Relaxed point defects in LiInMg3Te5 (P1)

Each is one defect in a periodic cell, named by the atoms that it adds and removes. Nearby atoms may have rearranged, and its site needn't be the most stable one. Unless it was free, the lattice is the bulk crystal's, which may come from another functional.

In in place of one Li atom (In6Li4Mg15Te25, charge +2), relaxed in r2SCAN+rVV10:
50
Lattice="6.427 -7.1788 7.1583 6.4212 -7.2044 -7.1778 9.6383 7.1949 0.0176" pbc="T T T"
Mg 9.731 -4.357 -5.658
Te 11.284 -6.505 -5.068
Te 14.429 0.697 -4.995
Mg 9.677 -8.549 -4.264
Mg 12.796 -1.518 -4.296
Te 8.03 -3.602 -3.581
Te 14.452 -3.634 -3.566
Mg 12.77 -5.804 -2.86
Mg 9.559 1.365 -2.884
Mg 6.427 -5.755 -2.817
Te 14.477 -7.906 -2.155
Te 8.035 -7.901 -2.139
Te 4.854 -0.669 -2.141
Te 11.276 -0.693 -2.14
In 12.793 -9.989 -1.459
In 3.308 -2.872 -1.526
In 9.703 -2.874 -1.39
In 16.067 -2.86 -1.368
Te 4.772 -5.073 -0.69
Te 11.228 -5.082 -0.67
Te 17.609 -5.086 -0.673
Te 8.034 2.094 -0.669
Li 9.594 -7.175 -0.002
Li 15.98 -7.188 0.003
In 22.463 -7.194 0.002
Li 6.405 -0.011 0.014
Li 12.8 0.002 0.01
Te 11.219 -9.288 0.711
Te 17.607 -9.295 0.691
Te 8.033 -2.094 0.699
Te 14.417 -2.084 0.739
Te 11.264 5.024 0.725
Mg 6.514 -4.309 1.372
Mg 12.922 -4.333 1.415
Mg 19.294 -4.271 1.354
Mg 9.643 2.787 1.474
Te 8.033 -6.47 2.096
Te 14.472 -6.475 2.109
Te 11.289 0.713 2.136
Mg 12.882 -8.569 2.839
Mg 9.649 -1.384 2.843
Mg 16.143 -1.418 2.798
Te 4.81 -3.609 3.53
Te 11.254 -3.583 3.581
Te 17.668 -3.64 3.563
Mg 9.615 -5.794 4.195
Mg 12.731 1.508 4.308
Te 14.433 -0.706 4.992
In 12.837 -2.959 5.817
Te 8.045 -5.01 6.453

In in place of one Mg atom (In6Li5Mg14Te25, charge -1), relaxed in r2SCAN+rVV10:
50
Lattice="6.427 -7.1788 7.1583 6.4212 -7.2044 -7.1778 9.6383 7.1949 0.0176" pbc="T T T"
Li 16.003 -0.113 -7.079
Mg 9.689 -4.363 -5.748
Te 14.478 0.829 -5.041
Mg 9.51 -8.672 -4.348
Mg 12.9 -1.283 -4.287
Te 14.793 -3.208 -3.681
Te 8.089 -3.592 -3.559
In 12.779 -5.648 -3.198
Mg 6.403 -5.753 -2.888
Mg 9.553 1.412 -2.86
Te 4.844 -0.754 -2.291
Te 14.42 -8.035 -2.118
Te 8.207 -7.721 -2.072
Te 11.255 -0.665 -2.109
In 12.901 -10.238 -1.444
In 3.251 -2.869 -1.434
In 16.245 -2.707 -1.385
In 9.691 -2.855 -1.311
Te 4.803 -5.082 -0.713
Te 17.641 -5.024 -0.681
Te 7.97 2.079 -0.664
Te 11.214 -5.015 -0.543
Li 16.012 -7.2 -0.053
Li 6.347 -0.053 -0.145
Li 12.815 0.016 0.036
Li 9.661 -7.11 0.147
Te 11.257 -9.296 0.64
Te 7.959 -2.075 0.737
Te 14.487 -2.062 0.708
Te 11.168 4.933 0.677
Te 17.65 -9.291 0.778
Mg 6.443 -4.315 1.407
Mg 12.976 -4.289 1.431
Mg 19.325 -4.244 1.408
Mg 9.705 2.731 1.415
Te 4.561 0.494 1.727
Te 14.506 -6.47 2.098
Te 7.99 -6.446 2.176
Te 11.233 0.593 2.166
Mg 12.916 -8.617 2.745
Mg 9.601 -1.491 2.926
Mg 16.041 -1.368 2.906
Te 4.747 -3.639 3.547
Te 11.277 -3.65 3.6
Te 17.634 -3.594 3.569
Mg 9.58 -5.796 4.316
Mg 12.75 1.402 4.303
Te 14.444 -0.68 5.085
In 12.853 -2.864 5.817
Te 8.026 -5.212 6.538

Mg in place of one Li atom (In10Li9Mg31Te50, charge +1), relaxed in r2SCAN+rVV10:
100
Lattice="-6.4266 -14.3872 -0.0289 -3.2076 -7.168 14.3217 -12.8519 7.1775 -7.1615" pbc="T T T"
Mg -15.969 -4.341 -5.721
Mg -12.819 2.799 -5.725
Te -14.438 -6.503 -5.069
Te -11.227 0.692 -5.05
Mg -16.029 -8.586 -4.295
Mg -12.841 -1.415 -4.325
Te -11.237 -3.617 -3.609
Te -14.458 3.569 -3.578
Te -8.035 3.571 -3.598
Mg -12.912 -5.779 -2.893
Mg -9.708 1.403 -2.88
Te -17.663 -7.896 -2.158
Te -11.229 -7.89 -2.165
Te -14.44 -0.696 -2.152
Te -8.017 -0.693 -2.153
In -19.237 -10.081 -1.411
In -12.83 -10.049 -1.43
In -16.011 -2.871 -1.405
In -9.596 -2.872 -1.423
Te -11.272 -12.275 -0.708
Te -14.473 -5.084 -0.693
Te -8.046 -5.08 -0.694
Te -11.252 2.113 -0.678
Li -16.108 -7.19 0
Li -9.687 -7.182 -0.009
Li -3.263 -7.201 0.002
Li -12.884 0.002 -0.004
Li -6.48 0.003 0.005
Mg -0.032 0 0.01
Te -14.478 -9.3 0.694
Te -8.054 -9.299 0.697
Te -11.257 -2.107 0.695
Te -4.845 -2.103 0.708
Mg -15.99 -11.53 1.39
Mg -9.611 -11.49 1.373
Mg -12.763 -4.339 1.392
Mg -6.367 -4.348 1.412
Te -8.046 -13.672 2.126
Te -17.658 -6.486 2.109
Te -11.227 -6.493 2.112
Te -4.804 -6.487 2.111
Te -14.443 0.707 2.106
Te -8.014 0.707 2.122
Mg -19.265 -8.592 2.819
Mg -12.839 -8.592 2.837
Mg -6.42 -8.576 2.849
Mg -16.021 -1.41 2.802
Mg -9.615 -1.402 2.832
Mg -3.238 -1.446 2.873
Te -17.666 -10.792 3.552
Te -11.238 -10.809 3.557
Te -4.823 -10.794 3.557
Te -14.458 -3.614 3.557
Te -8.03 -3.611 3.57
Mg -19.311 -12.981 4.203
Mg -12.925 -12.969 4.258
Mg -6.46 -12.952 4.306
Mg -16.129 -5.793 4.269
Mg -9.707 -5.778 4.275
Mg -3.294 -5.786 4.286
Te -11.233 -15.066 4.996
Te -14.441 -7.882 5.008
Te -8.022 -7.878 5.014
Te -11.219 -0.678 5.017
In -16.014 -10.062 5.738
In -9.602 -10.051 5.743
In -12.768 -2.878 5.688
In -6.389 -2.867 5.754
Te -20.871 -12.222 6.435
Te -14.465 -12.26 6.46
Te -8.054 -12.261 6.46
Te -17.682 -5.082 6.475
Te -11.263 -5.067 6.485
Te -4.84 -5.068 6.483
Li -16.092 -14.368 7.142
Li -9.681 -14.372 7.147
Li -12.891 -7.184 7.159
Li -6.472 -7.176 7.164
Te -14.474 -16.484 7.835
Te -8.052 -16.479 7.843
Te -17.685 -9.296 7.845
Te -11.257 -9.289 7.852
Te -4.843 -9.287 7.863
Te -14.439 -2.143 7.874
Mg -12.776 -11.513 8.554
Mg -6.354 -11.521 8.558
Mg -9.559 -4.32 8.574
Mg -3.138 -4.318 8.559
Te -11.227 -13.664 9.255
Te -8.014 -6.477 9.28
Mg -12.846 -15.756 9.975
Mg -9.633 -8.573 9.999
Te -11.241 -17.981 10.695
Te -8.024 -10.781 10.717
Mg -9.713 -12.955 11.423
Mg -6.523 -5.718 11.434
Te -4.833 -7.884 12.148
Te -8.01 -15.059 12.159
In -9.646 -17.181 12.872
In -6.429 -10.102 12.933

In in place of one Mg atom (In11Li10Mg29Te50, charge +1), relaxed in r2SCAN+rVV10:
100
Lattice="-6.4266 -14.3872 -0.0289 -3.2076 -7.168 14.3217 -12.8519 7.1775 -7.1615" pbc="T T T"
Mg -12.844 2.881 -5.771
Mg -16.017 -4.398 -5.74
Te -14.442 -6.516 -5.062
Te -11.223 0.711 -5.057
Mg -16.066 -8.616 -4.331
In -12.857 -1.419 -4.317
Te -17.675 -3.622 -3.609
Te -11.224 -3.634 -3.592
Te -14.456 3.571 -3.582
Te -8.035 3.567 -3.599
Mg -12.948 -5.831 -2.885
Mg -9.687 1.42 -2.828
Te -17.656 -7.89 -2.164
Te -11.225 -7.889 -2.166
Te -8.011 -0.688 -2.156
Te -14.468 -0.707 -2.121
In -19.246 -10.05 -1.416
In -12.811 -10.075 -1.427
In -16.066 -2.954 -1.401
In -9.567 -2.842 -1.355
Te -11.255 -12.272 -0.71
Te -14.461 -5.097 -0.682
Te -8.056 -5.078 -0.702
Te -11.268 2.12 -0.672
Li -16.111 -7.204 -0.005
Li -9.679 -7.192 -0.007
Li -3.276 -7.157 -0.008
Li -12.87 0.012 0.032
Li -6.463 0.011 0.011
Li -0.034 0.002 0.006
Te -14.47 -9.302 0.686
Te -8.048 -9.3 0.687
Te -11.269 -2.108 0.715
Te -4.84 -2.108 0.699
Mg -15.985 -11.525 1.4
Mg -9.564 -11.526 1.389
Mg -12.774 -4.344 1.423
Mg -6.364 -4.327 1.406
Te -8.014 -13.681 2.087
Te -17.655 -6.491 2.101
Te -11.219 -6.486 2.108
Te -4.812 -6.49 2.107
Te -14.449 0.702 2.116
Te -8.018 0.706 2.122
Mg -19.271 -8.583 2.828
Mg -12.824 -8.591 2.822
Mg -6.429 -8.587 2.834
Mg -3.21 -1.385 2.847
Mg -16.05 -1.402 2.851
Mg -9.621 -1.393 2.866
Te -17.678 -10.797 3.562
Te -11.234 -10.797 3.552
Te -14.453 -3.609 3.562
Te -8.028 -3.608 3.571
Mg -19.349 -12.981 4.258
Mg -12.906 -12.97 4.25
Mg -6.507 -12.983 4.263
Mg -16.134 -5.769 4.254
Mg -9.705 -5.775 4.279
Mg -3.314 -5.737 4.256
Te -11.227 -15.071 5
Te -14.438 -7.867 4.995
Te -8.01 -7.873 5.008
Te -11.233 -0.684 5.027
In -15.968 -10.071 5.682
In -9.579 -10.058 5.726
In -12.812 -2.863 5.744
In -6.381 -2.864 5.756
Te -20.886 -12.252 6.459
Te -14.471 -12.269 6.465
Te -8.043 -12.264 6.468
Te -17.687 -5.07 6.456
Te -11.263 -5.061 6.487
Te -4.823 -5.076 6.484
Li -16.101 -14.385 7.147
Li -12.866 -7.195 7.128
Li -9.685 -14.367 7.159
Li -6.463 -7.179 7.161
Te -14.466 -16.488 7.843
Te -17.696 -9.306 7.825
Te -8.057 -16.48 7.854
Te -11.244 -9.281 7.852
Te -4.824 -9.284 7.855
Te -14.469 -2.115 7.869
Mg -12.745 -11.506 8.509
Mg -6.352 -11.519 8.562
Mg -9.554 -4.325 8.573
Mg -3.142 -4.32 8.581
Te -11.242 -13.655 9.272
Te -8.005 -6.472 9.274
Mg -12.834 -15.775 9.984
Mg -9.605 -8.573 9.994
Te -11.235 -17.977 10.706
Te -8.026 -10.786 10.716
Mg -9.699 -12.953 11.425
Mg -6.486 -5.755 11.438
Te -8.013 -15.064 12.166
Te -4.799 -7.859 12.174
In -9.606 -17.235 12.895
In -6.393 -10.025 12.899

Mg in place of one In atom (In9Li10Mg31Te50, charge -1), relaxed in r2SCAN+rVV10:
100
Lattice="-6.4266 -14.3872 -0.0289 -3.2076 -7.168 14.3217 -12.8519 7.1775 -7.1615" pbc="T T T"
Mg -15.996 -4.348 -5.768
Mg -12.78 2.829 -5.749
Te -14.461 -6.503 -5.062
Te -11.238 0.69 -5.036
Mg -16.06 -8.605 -4.338
Mg -12.812 -1.459 -4.321
Te -17.669 -3.626 -3.603
Te -11.232 -3.615 -3.581
Te -14.455 3.568 -3.593
Te -8.037 3.579 -3.595
Mg -12.903 -5.739 -2.927
Mg -9.66 1.354 -2.874
Te -17.66 -7.89 -2.164
Te -11.237 -7.873 -2.164
Te -14.432 -0.701 -2.154
Te -8.033 -0.72 -2.129
In -19.23 -10.084 -1.432
In -12.809 -10.06 -1.443
In -16.008 -2.881 -1.416
Mg -9.601 -2.877 -1.41
Te -11.257 -12.265 -0.701
Te -14.463 -5.086 -0.695
Te -8.065 -5.061 -0.698
Te -11.256 2.097 -0.688
Li -16.101 -7.185 -0.009
Li -9.649 -7.16 -0.017
Li -3.265 -7.19 -0.007
Li -12.882 -0.033 0.037
Li -6.484 -0.001 -0.027
Li -0.049 0 0.016
Te -14.476 -9.311 0.682
Te -8.051 -9.311 0.694
Te -11.251 -2.113 0.677
Te -4.845 -2.122 0.711
Mg -15.99 -11.546 1.379
Mg -9.569 -11.53 1.396
Mg -6.384 -4.378 1.354
Mg -12.75 -4.281 1.388
Te -8.025 -13.686 2.107
Te -17.66 -6.486 2.105
Te -11.243 -6.482 2.096
Te -4.797 -6.493 2.124
Te -14.462 0.716 2.126
Te -8.019 0.694 2.121
Mg -19.267 -8.596 2.825
Mg -12.842 -8.581 2.826
Mg -6.415 -8.59 2.836
Mg -16.058 -1.399 2.849
Mg -9.679 -1.407 2.802
Mg -3.213 -1.407 2.847
Te -17.666 -10.806 3.54
Te -8.032 -3.603 3.545
Te -11.246 -10.799 3.552
Te -14.463 -3.614 3.562
Mg -12.929 -12.973 4.247
Mg -19.347 -12.976 4.255
Mg -6.498 -12.966 4.268
Mg -16.135 -5.776 4.273
Mg -9.711 -5.769 4.253
Mg -3.273 -5.787 4.28
Te -11.234 -15.073 4.992
Te -14.445 -7.881 5.005
Te -8.026 -7.878 5.003
Te -11.225 -0.68 5.029
In -16.027 -10.066 5.741
In -12.813 -2.861 5.743
In -6.401 -2.87 5.737
In -9.617 -10.051 5.757
Te -20.9 -12.264 6.458
Te -14.462 -12.264 6.455
Te -8.049 -12.257 6.468
Te -17.687 -5.066 6.473
Te -11.255 -5.066 6.47
Te -4.83 -5.062 6.476
Li -16.104 -14.368 7.152
Li -9.689 -14.37 7.153
Li -12.892 -7.183 7.172
Li -6.463 -7.179 7.154
Te -14.471 -16.489 7.841
Te -8.05 -16.485 7.839
Te -17.692 -9.286 7.848
Te -11.262 -9.299 7.881
Te -4.832 -9.294 7.857
Te -14.475 -2.106 7.867
Mg -12.82 -11.513 8.605
Mg -6.365 -11.509 8.574
Mg -9.564 -4.328 8.578
Mg -3.152 -4.314 8.581
Te -11.225 -13.661 9.265
Te -8.004 -6.476 9.265
Mg -12.841 -15.753 9.988
Mg -9.655 -8.54 10.06
Te -11.251 -17.974 10.71
Te -8.043 -10.789 10.718
Mg -6.501 -5.762 11.442
Mg -9.743 -12.951 11.479
Te -8.013 -15.062 12.149
Te -4.811 -7.865 12.18
In -9.599 -17.231 12.896
In -6.406 -10.046 12.906

Li in place of one Mg atom (In10Li11Mg29Te50, charge -1), relaxed in r2SCAN+rVV10:
100
Lattice="-6.4266 -14.3872 -0.0289 -3.2076 -7.168 14.3217 -12.8519 7.1775 -7.1615" pbc="T T T"
Li -15.978 -4.349 -5.77
Mg -12.778 2.849 -5.754
Te -14.47 -6.47 -5.09
Te -11.232 0.698 -5.04
Mg -16.012 -8.56 -4.357
Mg -12.875 -1.415 -4.365
Te -17.642 -3.641 -3.656
Te -11.257 -3.624 -3.599
Te -14.46 3.573 -3.595
Te -8.04 3.563 -3.586
Mg -12.962 -5.822 -2.947
Mg -9.714 1.403 -2.879
Te -17.658 -7.895 -2.177
Te -11.23 -7.891 -2.154
Te -14.448 -0.71 -2.154
Te -8.029 -0.707 -2.144
In -16.065 -2.901 -1.477
In -19.231 -10.056 -1.442
In -12.815 -10.07 -1.438
In -9.622 -2.891 -1.431
Te -11.264 -12.281 -0.7
Te -14.468 -5.078 -0.702
Te -8.05 -5.077 -0.692
Te -11.263 2.117 -0.68
Li -6.455 -14.352 -0.026
Li -16.105 -7.189 -0.019
Li -9.669 -7.203 -0.004
Li -3.243 -7.215 0.005
Li -12.898 -0.004 -0.007
Li -6.477 -0.005 0.014
Te -14.478 -9.313 0.683
Te -8.035 -9.31 0.683
Te -11.264 -2.117 0.696
Te -4.838 -2.115 0.71
Mg -16.011 -11.53 1.402
Mg -9.556 -11.526 1.392
Mg -12.792 -4.343 1.388
Mg -6.356 -4.346 1.408
Te -8.017 -13.681 2.105
Te -17.659 -6.492 2.103
Te -11.233 -6.488 2.099
Te -4.816 -6.49 2.109
Te -14.44 0.704 2.109
Te -8.029 0.704 2.125
Mg -19.268 -8.601 2.843
Mg -12.847 -8.588 2.831
Mg -6.389 -8.638 2.846
Mg -16.055 -1.393 2.839
Mg -9.644 -1.397 2.848
Mg -3.198 -1.387 2.85
Te -11.247 -10.803 3.55
Te -17.668 -10.807 3.555
Te -14.455 -3.607 3.56
Te -8.034 -3.604 3.561
Mg -19.388 -12.955 4.289
Mg -12.94 -12.963 4.269
Mg -6.462 -12.922 4.253
Mg -16.132 -5.78 4.273
Mg -9.711 -5.776 4.265
Mg -3.276 -5.789 4.266
Te -11.24 -15.068 4.986
Te -14.44 -7.881 4.996
Te -8.022 -7.873 4.999
Te -11.233 -0.679 5.008
In -9.597 -10.054 5.741
In -16.071 -10.028 5.797
In -6.392 -2.861 5.756
In -12.817 -2.844 5.756
Te -20.861 -12.268 6.505
Te -14.48 -12.253 6.456
Te -8.049 -12.264 6.464
Te -17.688 -5.067 6.474
Te -11.257 -5.06 6.47
Te -4.83 -5.063 6.468
Li -9.686 -14.373 7.148
Li -16.132 -14.358 7.169
Li -12.896 -7.173 7.159
Li -6.466 -7.18 7.161
Te -14.478 -16.478 7.831
Te -8.047 -16.485 7.841
Te -17.722 -9.313 7.872
Te -11.267 -9.295 7.857
Te -4.828 -9.292 7.858
Te -14.475 -2.096 7.873
Mg -12.802 -11.522 8.561
Mg -6.355 -11.511 8.562
Mg -9.569 -4.317 8.575
Mg -3.144 -4.325 8.577
Te -11.233 -13.666 9.265
Te -8.021 -6.475 9.279
Mg -12.845 -15.775 9.988
Mg -9.632 -8.581 10.006
Te -11.245 -17.975 10.7
Te -8.034 -10.792 10.728
Mg -9.703 -12.974 11.435
Mg -6.487 -5.758 11.442
Te -8.025 -15.066 12.167
Te -4.806 -7.867 12.182
In -9.553 -17.307 12.912
In -6.38 -10.043 12.913

One Li vacancy (In10Li9Mg30Te50, charge -1), relaxed in r2SCAN+rVV10:
99
Lattice="-6.4266 -14.3872 -0.0289 -3.2076 -7.168 14.3217 -12.8519 7.1775 -7.1615" pbc="T T T"
Mg -16.052 -4.388 -5.834
Mg -12.747 2.92 -5.786
Te -14.464 -6.506 -5.066
Te -11.254 0.713 -5.058
Mg -16.111 -8.62 -4.4
Mg -12.858 -1.4 -4.334
Te -17.678 -3.637 -3.616
Te -11.257 -3.619 -3.607
Te -8.043 3.577 -3.599
Mg -12.941 -5.799 -2.908
Mg -9.718 1.406 -2.892
Te -17.659 -7.886 -2.177
Te -11.24 -7.892 -2.164
Te -14.451 -0.702 -2.151
Te -8.025 -0.697 -2.15
In -19.246 -10.063 -1.45
In -12.808 -10.092 -1.435
In -16.047 -2.884 -1.423
In -9.608 -2.879 -1.414
Te -11.24 -12.279 -0.706
Te -14.472 -5.08 -0.693
Te -8.049 -5.083 -0.689
Te -11.266 2.114 -0.682
Li -16.11 -7.198 -0.02
Li -9.678 -7.207 -0.004
Li -3.249 -7.179 -0.008
Li -12.907 0.002 0.016
Li -6.459 0.003 0.009
Te -14.475 -9.315 0.683
Te -8.047 -9.318 0.679
Te -11.268 -2.115 0.705
Te -4.826 -2.113 0.696
Mg -9.504 -11.595 1.408
Mg -16.01 -11.533 1.397
Mg -12.799 -4.336 1.422
Mg -6.344 -4.325 1.401
Te -7.922 -13.734 1.968
Te -17.651 -6.492 2.105
Te -11.235 -6.487 2.108
Te -4.811 -6.489 2.11
Te -14.443 0.699 2.137
Te -8.024 0.706 2.123
Mg -19.268 -8.591 2.836
Mg -12.84 -8.6 2.83
Mg -6.421 -8.603 2.824
Mg -3.161 -1.334 2.814
Mg -16.09 -1.376 2.917
Mg -9.644 -1.39 2.863
Te -11.228 -10.806 3.537
Te -17.689 -10.819 3.56
Te -14.452 -3.599 3.579
Te -8.03 -3.605 3.561
Te -1.608 -3.598 3.552
Mg -6.552 -12.999 4.194
Mg -19.401 -12.969 4.33
Mg -12.914 -12.968 4.256
Mg -16.137 -5.76 4.278
Mg -9.714 -5.771 4.279
Mg -3.274 -5.764 4.264
Te -11.219 -15.068 4.98
Te -14.445 -7.881 5.001
Te -8.018 -7.875 5.007
Te -11.244 -0.691 5.024
In -16.035 -10.058 5.735
In -9.599 -10.062 5.738
In -6.378 -2.858 5.75
In -12.854 -2.848 5.825
Te -21.014 -12.394 6.505
Te -14.468 -12.26 6.461
Te -8.034 -12.26 6.454
Te -17.685 -5.052 6.476
Te -11.256 -5.062 6.481
Te -4.824 -5.065 6.476
Li -16.113 -14.377 7.146
Li -9.678 -14.367 7.148
Li -12.894 -7.172 7.163
Li -6.462 -7.18 7.171
Te -14.468 -16.489 7.844
Te -8.048 -16.488 7.845
Te -14.566 -1.962 7.815
Te -17.703 -9.312 7.852
Te -11.26 -9.292 7.857
Te -4.826 -9.29 7.88
Mg -12.779 -11.518 8.563
Mg -6.354 -11.515 8.564
Mg -9.562 -4.335 8.58
Mg -3.139 -4.33 8.594
Te -11.228 -13.667 9.271
Te -8.003 -6.476 9.298
Mg -12.829 -15.784 9.997
Mg -9.616 -8.583 10.004
Te -11.234 -17.982 10.72
Te -8.02 -10.787 10.727
Mg -9.691 -12.958 11.434
Mg -6.427 -5.824 11.465
Te -8.016 -15.066 12.167
Te -4.703 -7.824 12.315
In -9.544 -17.296 12.919
In -6.335 -9.979 12.888
